Relaxed crystal structures

Ra2MoO5 (P1), relaxed in HSE06:
{"group": "P1", "cell": {"a": 4.606, "b": 11.921, "c": 12.356, "alpha": 90, "beta": 90.38, "gamma": 90.19}, "sites": [["Ra", "1a", 0, 0, 0], ["Ra", "1a", 0.0075, 0.0365, 0.3507], ["Ra", "1a", 0.0123, 0.5362, 0.2798], ["Ra", "1a", 0.0225, 0.5006, 0.6303], ["Ra", "1a", 0.5077, 0.2358, 0.1296], ["Ra", "1a", 0.5212, 0.7006, 0.8506], ["Ra", "1a", 0.5233, 0.2006, 0.7797], ["Ra", "1a", 0.537, 0.736, 0.5002], ["Mo", "1a", 0.1088, 0.9316, 0.6949], ["Mo", "1a", 0.426, 0.8048, 0.1951], ["Mo", "1a", 0.4312, 0.3053, 0.4354], ["Mo", "1a", 0.9368, 0.4314, 0.9356], ["O", "1a", 0.006, 0.8977, 0.5614], ["O", "1a", 0.0111, 0.8327, 0.7958], ["O", "1a", 0.0161, 0.1238, 0.1694], ["O", "1a", 0.0228, 0.5702, 0.8954], ["O", "1a", 0.022, 0.0702, 0.7349], ["O", "1a", 0.0293, 0.624, 0.4608], ["O", "1a", 0.0492, 0.8092, 0.1951], ["O", "1a", 0.0338, 0.3327, 0.8346], ["O", "1a", 0.0545, 0.3111, 0.4352], ["O", "1a", 0.04, 0.3978, 0.0691], ["O", "1a", 0.4855, 0.9263, 0.6957], ["O", "1a", 0.5152, 0.1664, 0.3956], ["O", "1a", 0.5131, 0.1122, 0.9603], ["O", "1a", 0.5157, 0.6664, 0.2353], ["O", "1a", 0.5241, 0.9036, 0.2965], ["O", "1a", 0.5276, 0.4036, 0.3337], ["O", "1a", 0.526, 0.8393, 0.0619], ["O", "1a", 0.5263, 0.6125, 0.6699], ["O", "1a", 0.536, 0.3399, 0.5685], ["O", "1a", 0.5601, 0.4251, 0.935]]}

Ra2WO5 (P1), relaxed in HSE06:
{"group": "P1", "cell": {"a": 4.532, "b": 12.075, "c": 12.427, "alpha": 90, "beta": 90.37, "gamma": 90.21}, "sites": [["Ra", "1a", 0, 0, 0], ["Ra", "1a", 0.0073, 0.0331, 0.3513], ["Ra", "1a", 0.0118, 0.5328, 0.2799], ["Ra", "1a", 0.0227, 0.5005, 0.631], ["Ra", "1a", 0.508, 0.2336, 0.1303], ["Ra", "1a", 0.5227, 0.7016, 0.8513], ["Ra", "1a", 0.5229, 0.2017, 0.7797], ["Ra", "1a", 0.537, 0.7338, 0.5002], ["W", "1a", 0.1071, 0.9321, 0.6936], ["W", "1a", 0.4277, 0.802, 0.1937], ["W", "1a", 0.433, 0.3025, 0.4374], ["W", "1a", 0.9395, 0.4319, 0.9375], ["O", "1a", 0.0087, 0.8953, 0.5595], ["O", "1a", 0.0131, 0.8345, 0.7966], ["O", "1a", 0.0158, 0.1201, 0.1706], ["O", "1a", 0.0248, 0.5711, 0.8996], ["O", "1a", 0.0215, 0.0712, 0.7313], ["O", "1a", 0.0298, 0.6202, 0.4603], ["O", "1a", 0.0404, 0.8058, 0.1943], ["O", "1a", 0.0326, 0.3344, 0.8346], ["O", "1a", 0.0457, 0.3073, 0.4368], ["O", "1a", 0.0379, 0.3954, 0.0717], ["O", "1a", 0.4944, 0.9278, 0.6948], ["O", "1a", 0.5157, 0.1632, 0.3999], ["O", "1a", 0.5121, 0.1137, 0.9598], ["O", "1a", 0.5156, 0.6632, 0.2317], ["O", "1a", 0.5228, 0.8996, 0.297], ["O", "1a", 0.5261, 0.3995, 0.3339], ["O", "1a", 0.5234, 0.8393, 0.0599], ["O", "1a", 0.5267, 0.614, 0.671], ["O", "1a", 0.5333, 0.3398, 0.5713], ["O", "1a", 0.5522, 0.4267, 0.9365]]}
